Relaxed structures from a DFT study of a Ge dangling bond (backed by two O and one Ge) near the interface of GeO2 on Ge(001) (model 2)

They can include metastable forms and reference structures, such as a clean host or a free molecule. Learned potentials proposed many of the starting structures, and made any amorphous part.

A reaction's end (FGe124H4O64, net moment 1 μB), relaxed in r2SCAN:
193
Lattice="11.3532 0 0 0 11.3532 0 -0.3471 0.6245 28.2975" pbc="T T T"
O 11.135 2.509 0.076
Ge 4.572 4.333 0.129
O 6.211 8.161 0.113
Ge 7.658 1.67 0.188
O 0.69 8.425 0.167
O 3.998 9.783 0.341
O 9.886 10.181 0.887
O 9.565 4.503 1.02
Ge 5.236 8.966 1.34
Ge 2.919 5.744 1.398
Ge 11.095 9.026 1.541
Ge 5.879 2.835 1.553
Ge 8.417 5.715 1.638
Ge 8.734 11.354 1.637
Ge 0.403 2.45 1.747
Ge 2.27 0.76 1.75
Ge 1.393 4.434 2.824
Ge 4.145 7.292 2.846
Ge 9.829 7.316 2.84
Ge 6.934 10.154 2.812
Ge 4.213 1.645 2.957
Ge 1.316 10.231 3.005
Ge 9.95 1.513 3.124
Ge 6.994 4.385 3.078
Ge 11.276 5.86 4.232
Ge 5.595 0.177 4.343
Ge 2.74 8.699 4.302
Ge 8.344 8.684 4.262
Ge 8.48 2.995 4.42
Ge 2.823 3.12 4.36
Ge 5.566 5.91 4.357
Ge 11.289 0.134 4.57
Ge 1.31 7.272 5.721
Ge 1.414 1.645 5.798
Ge 7.008 1.589 5.79
Ge 4.172 4.505 5.819
Ge 9.913 4.451 5.756
Ge 7.022 7.283 5.773
Ge 4.183 10.095 5.753
Ge 9.765 10.053 5.794
Ge 2.793 0.187 7.186
Ge 8.409 0.162 7.21
Ge -0.035 3.04 7.202
Ge 5.599 3.043 7.187
Ge 2.725 5.893 7.204
Ge 8.459 5.851 7.162
Ge 5.598 8.694 7.192
Ge 11.224 8.652 7.173
Ge 4.19 1.613 8.615
Ge 9.864 1.596 8.59
Ge 7.031 4.449 8.597
Ge 9.852 7.238 8.63
Ge 4.175 7.282 8.615
Ge 1.315 10.119 8.551
Ge 7.003 10.116 8.635
Ge 1.345 4.452 8.65
Ge 8.446 3.025 9.999
Ge 5.596 5.844 10.033
Ge 2.736 8.719 9.973
Ge 8.415 8.658 10.022
Ge -0.071 11.53 10.019
Ge 5.605 11.566 10.032
Ge 2.769 3.019 10.054
Ge -0.085 5.843 10.069
Ge 7.018 1.651 11.443
Ge 1.368 7.293 11.422
Ge 4.15 10.137 11.381
Ge 9.857 10.069 11.409
Ge 1.339 1.599 11.471
Ge 4.199 4.425 11.493
Ge 9.835 4.41 11.467
Ge 6.987 7.27 11.476
Ge -0.061 8.666 12.845
Ge 5.506 8.714 12.819
Ge 8.403 11.494 12.756
Ge -0.091 3.012 12.898
Ge 8.409 5.825 12.884
Ge 2.786 5.898 12.861
Ge 2.806 11.535 12.855
Ge 5.623 3.033 12.959
Ge 9.807 1.486 14.194
Ge 1.411 10.065 14.226
Ge 6.93 10.156 14.173
Ge 1.356 4.502 14.261
Ge 9.917 7.194 14.257
Ge 4.222 1.539 14.351
Ge 7.023 4.47 14.432
Ge 4.148 7.327 14.351
Ge 8.274 8.572 15.4
Ge 0.014 11.518 15.537
Ge 8.414 2.865 15.636
Ge 2.811 3.09 15.588
Ge -0.083 5.818 15.795
Ge 5.879 6.289 15.789
Ge 2.691 8.679 15.814
Ge 5.624 11.434 15.829
O 7.138 7.463 16.185
H 3.673 3.965 16.509
O 8.819 9.472 16.809
Ge 1.246 1.781 16.865
Ge 10.139 3.948 16.935
Ge 7.054 1.574 17.196
Ge 10.404 10.093 17.244
Ge 1.054 7.447 17.274
Ge 4.053 10.1 17.271
O 5.244 6.192 17.455
O 0.06 2.899 17.622
O -0.04 8.708 17.877
O 5.91 2.696 18.043
Ge 2.639 0.516 18.434
O 9.16 4.263 18.373
O 4.612 8.926 18.515
O 10.055 11.261 18.507
O 1.66 6.631 18.742
Ge 5.297 7.334 18.799
Ge 8.44 0.49 19.016
O 7.436 10.364 19.075
O 3.456 1.847 19.307
O 1.587 10.925 19.497
Ge 5.095 2.378 19.559
O 6.788 7.687 19.662
Ge 9.646 4.437 20.024
O 4.366 6.385 19.953
O 10.633 5.868 20.141
Ge 1.032 5.924 20.217
O 5.971 1.068 20.326
O 1.593 4.251 20.416
Ge 7.287 9.214 20.362
O 10.457 3.012 20.73
O 5.162 3.673 20.706
O 8.114 4.436 20.816
O 8.805 8.904 21.135
Ge 0.951 11.216 21.095
Ge 4.919 5.314 21.212
O 10.593 11.006 21.325
H 9.284 2.104 21.416
Ge 0.739 3.086 21.424
O 1.429 1.505 21.485
F 8.505 1.652 21.732
O 1.375 6.851 21.656
O 6.332 9.941 21.663
Ge 5.65 11.537 21.788
O 3.939 11.195 21.93
O 6.272 5.911 22.146
O 1.579 9.915 22.063
O 3.835 8.224 22.18
Ge 9.702 9.863 22.303
Ge 7.715 4.978 22.424
O 3.618 5.314 22.378
Ge 2.823 6.84 22.633
Ge 3.21 9.793 22.634
O 0.553 3.665 23.048
O 9.126 5.845 22.972
O 5.956 1.077 23.237
O 10.426 8.539 23.177
O 8.751 10.841 23.391
O 7.421 3.697 23.547
Ge 9.342 7.337 23.856
O 7.713 7.987 24.011
Ge 6.663 2.308 24.235
O 0.577 11.124 24.216
H 1.324 10.511 24.319
O 2.578 7.026 24.354
O 3.085 9.82 24.407
Ge 0.985 3.297 24.699
O 2.639 2.723 24.768
Ge 8.469 11.219 25.066
O 7.896 1.519 25.186
O 5.436 2.963 25.308
O 10.241 7.053 25.305
O 5.108 8.148 25.34
Ge 3.364 8.298 25.285
Ge 6.821 8.51 25.426
O -0.064 2.159 25.509
O 0.782 4.838 25.462
O 7.168 10.211 25.689
Ge 0.131 11.787 25.762
Ge 3.859 2.768 26.018
O 9.873 11.167 26.122
Ge 10.815 5.692 26.204
O 9.414 4.685 26.528
O 7.52 7.524 26.69
O 2.498 8.289 26.793
O 3.89 1.294 26.978
O 1.331 11.332 26.957
O 3.453 4.116 27.067
H 6.645 1.773 27.229
O 5.34 6.086 27.644
O 0.183 6.412 27.615
Ge 1.357 7.669 28.014
Ge 2.708 11.787 27.98
Ge 9.188 3.858 28.062
Ge 6.612 7.204 28.152

A reaction's end (FGe124H4O64, net moment 1 μB), relaxed in r2SCAN:
193
Lattice="11.3532 0 0 0 11.3532 0 -0.3471 0.6245 28.2975" pbc="T T T"
O 11.101 2.511 0.051
Ge 4.556 4.322 0.096
O 6.205 8.17 0.118
Ge 7.63 1.668 0.157
O 0.631 8.35 0.153
O 3.979 9.783 0.31
O 9.841 10.154 0.863
O 9.529 4.495 1.012
Ge 5.195 8.957 1.328
Ge 2.887 5.677 1.44
Ge 5.847 2.822 1.531
Ge 11.053 9.002 1.52
Ge 8.383 5.707 1.637
Ge 8.691 11.336 1.604
Ge 2.235 0.755 1.739
Ge 0.359 2.435 1.726
Ge 1.347 4.393 2.847
Ge 4.106 7.276 2.836
Ge 9.791 7.307 2.839
Ge 6.891 10.147 2.798
Ge 4.175 1.642 2.945
Ge 1.275 10.218 2.979
Ge 9.902 1.497 3.098
Ge 6.951 4.375 3.064
Ge 11.235 5.849 4.229
Ge 5.553 0.171 4.327
Ge 5.526 5.901 4.347
Ge 2.695 8.688 4.285
Ge 8.301 8.678 4.252
Ge 8.436 2.982 4.402
Ge 2.781 3.092 4.37
Ge 11.243 0.119 4.545
Ge 9.863 4.443 5.744
Ge 1.266 7.267 5.711
Ge 4.136 10.089 5.734
Ge 1.362 1.623 5.79
Ge 6.959 1.584 5.774
Ge 4.126 4.499 5.809
Ge 6.977 7.278 5.762
Ge 9.719 10.049 5.783
Ge 2.743 0.174 7.175
Ge 8.356 0.16 7.193
Ge -0.085 3.03 7.185
Ge 5.552 3.038 7.175
Ge 8.412 5.847 7.151
Ge 2.678 5.888 7.192
Ge 11.179 8.647 7.162
Ge 5.548 8.691 7.175
Ge 1.267 10.113 8.545
Ge 4.133 1.61 8.599
Ge 9.804 1.599 8.572
Ge 1.29 4.447 8.633
Ge 6.979 4.449 8.583
Ge 9.802 7.238 8.62
Ge 4.126 7.282 8.598
Ge 6.947 10.117 8.62
Ge 2.712 3.018 10.037
Ge 8.394 3.031 9.987
Ge 5.545 5.847 10.015
Ge 2.69 8.713 9.965
Ge 8.363 8.665 10.006
Ge 11.217 11.529 9.992
Ge 5.544 11.566 10.017
Ge 11.214 5.836 10.056
Ge 1.26 1.602 11.44
Ge 6.954 1.661 11.419
Ge 1.313 7.288 11.405
Ge 4.101 10.132 11.377
Ge 9.797 10.082 11.398
Ge 4.137 4.436 11.47
Ge 9.775 4.417 11.466
Ge 6.941 7.27 11.456
Ge 8.343 11.522 12.739
Ge -0.124 8.662 12.817
Ge 5.479 8.713 12.81
Ge 2.704 11.522 12.812
Ge -0.149 3.015 12.89
Ge 5.563 3.053 12.929
Ge 8.355 5.844 12.886
Ge 2.728 5.903 12.851
Ge 9.723 1.518 14.197
Ge 1.327 10.05 14.212
Ge 6.906 10.164 14.163
Ge 4.111 1.561 14.256
Ge 1.285 4.516 14.252
Ge 9.866 7.221 14.265
Ge 4.097 7.34 14.329
Ge 6.952 4.492 14.421
Ge 8.259 8.614 15.454
Ge -0.115 11.472 15.515
Ge 2.723 3.072 15.552
Ge 8.328 2.897 15.653
Ge 5.451 11.408 15.688
Ge -0.143 5.831 15.805
Ge 5.823 6.319 15.776
Ge 2.628 8.667 15.789
O 7.079 7.502 16.152
H 3.595 3.911 16.495
Ge 1.128 1.748 16.776
Ge 6.89 1.478 17.024
Ge 10.041 3.999 16.975
O 8.823 9.368 16.951
Ge 3.953 10.141 17.216
Ge 1.068 7.406 17.303
Ge 10.404 10.05 17.313
O -0.044 2.873 17.512
O 5.231 6.262 17.463
O 0.037 8.714 17.92
O 5.975 2.606 18.075
Ge 2.567 0.579 18.342
O 9.276 4.36 18.531
O 4.579 9.015 18.462
O 1.733 6.59 18.743
O 10.235 11.154 18.682
H 8.658 1.999 18.844
Ge 5.355 7.469 18.752
O 3.307 2.107 18.937
O 7.469 10.764 19.015
Ge 8.786 0.56 19.281
O 6.895 7.966 19.446
Ge 4.944 2.378 19.475
O 1.744 10.978 19.563
O 4.529 6.541 20.002
Ge 9.996 4.224 20.116
Ge 7.352 9.468 20.215
O 5.305 0.863 20.261
Ge 1.297 5.905 20.307
O 11.03 2.818 20.356
O 10.907 5.703 20.371
O 5.209 3.697 20.556
O 2.023 4.307 20.584
O 8.922 9.206 20.92
F 8.636 0.71 21.007
Ge 5.161 5.342 21.106
O 8.662 3.894 21.177
Ge 1.275 11.253 21.22
Ge 1.085 3.036 21.382
O 6.359 10.048 21.546
O 10.938 11.05 21.485
O 1.887 1.509 21.598
O 1.761 6.927 21.646
O 6.729 5.839 21.672
Ge 5.746 11.656 21.846
O 2.049 9.979 22.085
Ge 9.786 9.989 22.24
Ge 7.986 4.894 22.427
O 4.073 5.41 22.469
O 4.168 8.305 22.489
O 6.52 1.638 22.636
Ge 3.152 6.87 22.707
O 0.531 3.572 22.948
O 4.434 11.294 22.943
O 9.299 5.905 22.952
Ge 3.499 9.841 23.006
O 10.416 8.598 23.09
O 8.802 10.914 23.353
O 7.409 3.994 23.797
Ge 9.388 7.399 23.835
O 7.73 7.974 24.006
Ge 6.736 2.434 24.169
O 0.645 11.049 24.245
O 2.739 6.886 24.413
H 1.33 10.381 24.429
Ge 0.935 3.291 24.622
O 2.596 2.744 24.719
O 2.989 9.689 24.692
Ge 8.481 11.243 25.029
O 7.866 1.529 25.146
O 5.366 2.823 25.174
O 0.686 4.844 25.343
O 10.256 7.13 25.314
O -0.085 2.134 25.444
Ge 3.406 8.145 25.445
O 5.158 8.13 25.424
Ge 6.865 8.503 25.437
O 7.177 10.223 25.622
Ge 0.134 11.772 25.742
Ge 3.82 2.754 25.956
O 9.866 11.176 26.102
Ge 10.767 5.702 26.157
O 9.365 4.701 26.5
O 7.565 7.554 26.729
O 3.833 1.302 26.947
O 3.483 4.133 26.99
O 2.572 8.054 26.956
O 1.265 11.335 27.007
H 6.607 1.795 27.192
O 5.326 6.098 27.643
O 0.156 6.311 27.609
Ge 9.158 3.869 28.036
Ge 2.681 11.79 27.972
Ge 1.293 7.563 28.09
Ge 6.601 7.214 28.153

A reaction's end (FGe124H4O64, net moment 1 μB), relaxed in r2SCAN:
193
Lattice="11.3532 0 0 0 11.3532 0 -0.3471 0.6245 28.2975" pbc="T T T"
O 11.137 2.51 0.062
Ge 4.571 4.336 0.128
O 6.226 8.162 0.103
Ge 7.658 1.675 0.186
O 0.7 8.439 0.157
O 4.004 9.782 0.332
O 9.887 10.185 0.881
O 9.57 4.501 1.02
Ge 5.246 8.966 1.329
Ge 2.92 5.75 1.392
Ge 11.1 9.033 1.533
Ge 5.881 2.841 1.551
Ge 8.422 5.717 1.633
Ge 8.737 11.359 1.632
Ge 2.276 0.766 1.748
Ge 0.408 2.452 1.734
Ge 1.393 4.438 2.815
Ge 4.151 7.297 2.838
Ge 9.834 7.321 2.83
Ge 6.937 10.158 2.805
Ge 4.217 1.651 2.955
Ge 1.319 10.237 3
Ge 9.955 1.519 3.116
Ge 6.997 4.391 3.074
Ge 11.278 5.864 4.224
Ge 5.598 0.18 4.337
Ge 2.744 8.704 4.294
Ge 8.348 8.688 4.254
Ge 8.483 2.999 4.413
Ge 2.825 3.127 4.353
Ge 5.569 5.915 4.351
Ge 11.292 0.14 4.564
Ge 9.915 4.457 5.75
Ge 1.312 7.277 5.712
Ge 4.185 10.1 5.746
Ge 7.01 1.593 5.782
Ge 1.416 1.651 5.792
Ge 4.173 4.511 5.813
Ge 7.025 7.289 5.766
Ge 9.767 10.059 5.786
Ge 2.795 0.193 7.179
Ge 8.41 0.167 7.202
Ge -0.033 3.046 7.194
Ge 5.601 3.047 7.18
Ge 2.726 5.899 7.196
Ge 8.461 5.856 7.155
Ge 5.6 8.7 7.185
Ge 11.227 8.657 7.165
Ge 1.315 10.125 8.544
Ge 4.191 1.618 8.609
Ge 9.865 1.602 8.581
Ge 1.345 4.458 8.643
Ge 7.032 4.455 8.589
Ge 9.853 7.244 8.623
Ge 4.176 7.288 8.606
Ge 7.003 10.122 8.628
Ge 2.769 3.026 10.047
Ge 8.448 3.03 9.989
Ge 5.596 5.85 10.024
Ge 2.737 8.725 9.965
Ge 8.416 8.665 10.013
Ge -0.074 11.535 10.01
Ge 5.604 11.571 10.027
Ge -0.084 5.849 10.062
Ge 7.021 1.657 11.434
Ge 1.37 7.3 11.414
Ge 4.148 10.141 11.377
Ge 9.856 10.075 11.403
Ge 1.335 1.606 11.461
Ge 4.198 4.431 11.485
Ge 9.835 4.415 11.459
Ge 6.987 7.278 11.465
Ge -0.061 8.671 12.837
Ge 5.508 8.719 12.814
Ge 2.796 11.539 12.845
Ge 8.401 11.5 12.751
Ge -0.092 3.018 12.892
Ge 5.625 3.039 12.945
Ge 8.407 5.834 12.871
Ge 2.785 5.906 12.854
Ge 9.804 1.492 14.189
Ge 9.914 7.201 14.246
Ge 1.404 10.07 14.225
Ge 6.927 10.163 14.172
Ge 4.219 1.543 14.328
Ge 1.351 4.515 14.254
Ge 4.148 7.335 14.347
Ge 7.019 4.483 14.416
Ge 8.276 8.578 15.395
Ge 0.005 11.52 15.54
Ge 8.408 2.883 15.618
Ge 2.819 3.102 15.562
Ge -0.091 5.827 15.792
Ge 5.878 6.295 15.784
Ge 2.69 8.685 15.809
Ge 5.6 11.437 15.817
O 7.134 7.473 16.176
H 3.682 3.968 16.491
Ge 1.261 1.787 16.833
O 8.835 9.452 16.813
Ge 10.137 3.95 16.926
Ge 7.03 1.588 17.153
Ge 1.059 7.451 17.267
Ge 4.042 10.099 17.287
Ge 10.407 10.096 17.263
O 5.254 6.193 17.455
O 0.078 2.908 17.58
O -0.011 8.726 17.887
O 5.886 2.69 18.027
Ge 2.623 0.534 18.437
O 9.183 4.222 18.382
O 4.604 8.916 18.519
O 10.017 11.23 18.546
O 1.689 6.638 18.725
Ge 5.31 7.333 18.8
Ge 8.388 0.494 18.958
O 7.36 10.379 19.021
O 3.447 1.848 19.325
O 1.489 11.036 19.499
Ge 5.091 2.375 19.555
O 6.806 7.696 19.655
Ge 9.736 4.328 20.025
O 4.393 6.384 19.964
O 10.691 5.794 20.134
Ge 1.085 5.907 20.2
O 5.972 1.073 20.33
Ge 7.294 9.24 20.323
O 1.738 4.27 20.425
O 10.64 2.944 20.631
O 5.183 3.668 20.7
O 8.209 4.329 20.832
O 8.858 9.006 21.039
Ge 0.965 11.287 21.141
Ge 4.96 5.308 21.213
Ge 0.848 3.111 21.418
O 10.593 11.14 21.466
H 9.377 1.135 21.638
O 1.521 1.524 21.617
F 8.491 1.461 21.634
O 1.415 6.845 21.639
O 6.368 9.942 21.658
Ge 5.655 11.527 21.783
O 3.945 11.167 21.894
O 1.573 9.914 22.019
O 6.353 5.876 22.103
O 3.847 8.221 22.179
Ge 9.71 9.857 22.311
Ge 7.77 4.91 22.404
O 3.69 5.319 22.412
Ge 2.85 6.825 22.629
Ge 3.2 9.783 22.614
O 0.62 3.743 23.025
O 9.151 5.798 22.996
O 10.425 8.493 23.117
O 5.933 1.046 23.251
O 8.764 10.812 23.425
O 7.439 3.629 23.516
Ge 9.352 7.307 23.847
O 7.732 7.981 23.997
Ge 6.65 2.28 24.241
O 0.572 11.024 24.247
O 2.58 7.018 24.347
O 3.078 9.813 24.389
H 1.361 10.468 24.37
Ge 0.994 3.304 24.673
O 2.639 2.706 24.776
Ge 8.47 11.202 25.096
O 7.879 1.494 25.201
O 5.436 2.97 25.301
O 10.268 7.055 25.291
O 5.111 8.144 25.316
Ge 3.367 8.293 25.272
O -0.08 2.137 25.409
Ge 6.827 8.488 25.413
O 0.789 4.814 25.496
O 7.175 10.184 25.707
Ge 0.135 11.781 25.75
Ge 3.861 2.77 26.019
O 9.877 11.179 26.145
Ge 10.822 5.693 26.205
O 9.412 4.698 26.526
O 7.519 7.494 26.673
O 2.501 8.296 26.78
O 3.909 1.298 26.983
O 1.336 11.375 26.959
O 3.454 4.119 27.064
H 6.642 1.778 27.23
O 5.333 6.093 27.641
O 0.182 6.426 27.614
Ge 1.363 7.678 28.006
Ge 2.722 11.797 27.982
Ge 9.189 3.862 28.056
Ge 6.616 7.2 28.145

A reaction's end (FGe124H4O64, net moment 1 μB), relaxed in r2SCAN:
193
Lattice="11.3532 0 0 0 11.3532 0 -0.3471 0.6245 28.2975" pbc="T T T"
O 11.147 2.569 0.051
Ge 4.591 4.38 0.127
O 6.231 8.201 0.058
Ge 7.663 1.723 0.213
O 0.72 8.488 0.158
O 4.02 9.812 0.302
O 9.909 10.235 0.866
O 9.586 4.56 1.013
Ge 5.265 9.002 1.306
Ge 2.942 5.779 1.414
Ge 11.114 9.082 1.537
Ge 8.758 0.044 1.64
Ge 5.89 2.891 1.564
Ge 8.437 5.765 1.647
Ge 2.286 0.806 1.74
Ge 0.424 2.494 1.724
Ge 1.409 4.469 2.827
Ge 4.178 7.343 2.839
Ge 9.853 7.37 2.838
Ge 6.955 10.192 2.8
Ge 4.228 1.688 2.955
Ge 1.338 10.279 3.005
Ge 9.979 1.561 3.118
Ge 7.013 4.434 3.087
Ge 11.293 5.902 4.228
Ge 5.615 0.215 4.332
Ge 2.765 8.745 4.296
Ge 8.361 8.728 4.261
Ge 8.504 3.037 4.418
Ge 2.836 3.157 4.362
Ge 5.584 5.956 4.359
Ge -0.043 0.18 4.57
Ge 1.333 7.313 5.715
Ge 7.029 1.627 5.783
Ge 1.433 1.685 5.805
Ge 4.189 4.545 5.818
Ge 9.935 4.496 5.759
Ge 7.042 7.327 5.775
Ge 4.207 10.141 5.752
Ge 9.784 10.097 5.792
Ge 2.811 0.223 7.186
Ge 8.423 0.198 7.211
Ge -0.021 3.077 7.2
Ge 5.614 3.076 7.182
Ge 2.74 5.931 7.201
Ge 8.472 5.886 7.16
Ge 5.61 8.734 7.187
Ge 11.24 8.685 7.166
Ge 1.328 10.153 8.547
Ge 4.206 1.649 8.62
Ge 9.882 1.633 8.592
Ge 7.044 4.485 8.596
Ge 4.189 7.324 8.613
Ge 9.868 7.27 8.63
Ge 7.017 10.148 8.638
Ge 1.364 4.485 8.652
Ge 5.613 0.24 10.035
Ge 8.454 3.053 9.993
Ge 5.6 5.874 10.028
Ge 2.738 8.748 9.969
Ge 8.426 8.683 10.024
Ge -0.063 11.555 10.019
Ge 2.78 3.05 10.06
Ge -0.073 5.869 10.068
Ge 7.029 1.681 11.442
Ge 1.374 7.322 11.426
Ge 9.87 10.094 11.416
Ge 4.152 10.161 11.383
Ge 1.35 1.621 11.478
Ge 9.845 4.433 11.466
Ge 4.208 4.463 11.5
Ge 6.996 7.292 11.481
Ge 8.395 11.505 12.749
Ge 5.495 8.723 12.819
Ge -0.094 3.024 12.9
Ge 5.625 3.052 12.948
Ge 8.414 5.839 12.886
Ge 2.783 5.925 12.863
Ge -0.062 8.682 12.855
Ge 2.808 11.55 12.867
Ge 9.801 1.484 14.195
Ge 1.422 10.069 14.243
Ge 6.918 10.172 14.166
Ge 1.343 4.531 14.255
Ge 9.909 7.213 14.272
Ge 4.234 1.559 14.352
Ge 7.023 4.485 14.432
Ge 4.149 7.34 14.372
Ge 8.248 8.586 15.396
Ge 0.03 11.537 15.541
Ge 8.423 2.885 15.632
Ge 2.827 3.13 15.557
Ge -0.096 5.827 15.806
Ge 5.884 6.296 15.808
Ge 2.701 8.692 15.839
Ge 5.579 11.405 15.837
O 7.114 7.501 16.231
H 3.671 3.991 16.509
Ge 1.27 1.819 16.82
O 8.819 9.546 16.768
Ge 10.142 3.95 16.951
Ge 6.988 1.615 17.139
Ge 10.427 10.095 17.239
Ge 1.061 7.448 17.279
Ge 4.085 10.039 17.364
O 5.266 6.133 17.484
O 0.077 2.903 17.613
O -0.055 8.7 17.887
O 5.917 2.706 18.104
Ge 2.646 0.533 18.378
O 9.165 4.17 18.41
O 4.535 8.811 18.623
O 9.933 11.123 18.598
O 1.674 6.659 18.769
Ge 8.249 11.621 18.768
Ge 5.265 7.234 18.852
O 7.174 10.241 18.972
O 3.418 1.854 19.321
O 1.46 11.104 19.473
Ge 5.064 2.347 19.587
O 6.748 7.592 19.758
Ge 9.725 4.293 20.043
O 4.359 6.249 20
O 10.672 5.764 20.16
Ge 1.066 5.901 20.219
O 5.901 0.985 20.306
Ge 7.187 9.175 20.339
F 8.561 0.86 20.43
O 1.721 4.261 20.443
O 10.622 2.917 20.688
O 5.169 3.569 20.812
O 8.194 4.307 20.848
H 10.03 11.669 20.905
O 8.813 9.092 20.974
Ge 1.104 11.316 21.14
Ge 4.927 5.221 21.283
O 10.65 11.08 21.419
Ge 0.829 3.132 21.46
O 1.519 1.545 21.705
O 1.381 6.809 21.684
O 6.317 9.898 21.695
Ge 5.611 11.492 21.791
O 3.901 11.135 21.933
O 1.561 9.895 22.006
O 6.31 5.802 22.185
O 3.815 8.167 22.183
Ge 9.582 9.851 22.33
Ge 7.763 4.876 22.424
O 3.65 5.261 22.474
Ge 3.183 9.724 22.639
Ge 2.819 6.773 22.669
O 9.129 5.794 23.009
O 0.612 3.786 23.055
O 10.368 8.525 23.098
O 5.979 1.017 23.23
O 8.758 10.976 23.357
O 7.526 3.523 23.473
Ge 9.346 7.295 23.863
O 7.75 8.03 23.98
Ge 6.628 2.272 24.248
O 0.566 11.039 24.213
O 2.561 6.997 24.382
O 3.042 9.778 24.399
H 1.336 10.461 24.353
Ge 0.974 3.321 24.702
O 2.61 2.709 24.797
Ge 8.454 11.229 25.084
O 7.834 1.497 25.246
O 5.396 3.016 25.229
O 10.318 7.07 25.263
O 5.109 8.143 25.254
Ge 3.361 8.27 25.301
O -0.119 2.138 25.385
Ge 6.816 8.493 25.403
O 0.792 4.818 25.546
O 7.156 10.197 25.643
Ge 0.136 11.788 25.728
Ge 3.85 2.803 26.023
O 9.878 11.151 26.096
Ge 10.828 5.72 26.235
O 9.402 4.747 26.529
O 7.528 7.514 26.654
O 2.524 8.296 26.812
O 1.355 11.399 26.916
O 3.921 1.328 26.971
O 3.475 4.165 27.052
H 6.644 1.847 27.249
O 5.35 6.132 27.623
O 0.17 6.479 27.63
Ge 1.369 7.708 28.049
Ge 2.728 11.825 27.975
Ge 9.188 3.907 28.069
Ge 6.632 7.235 28.146
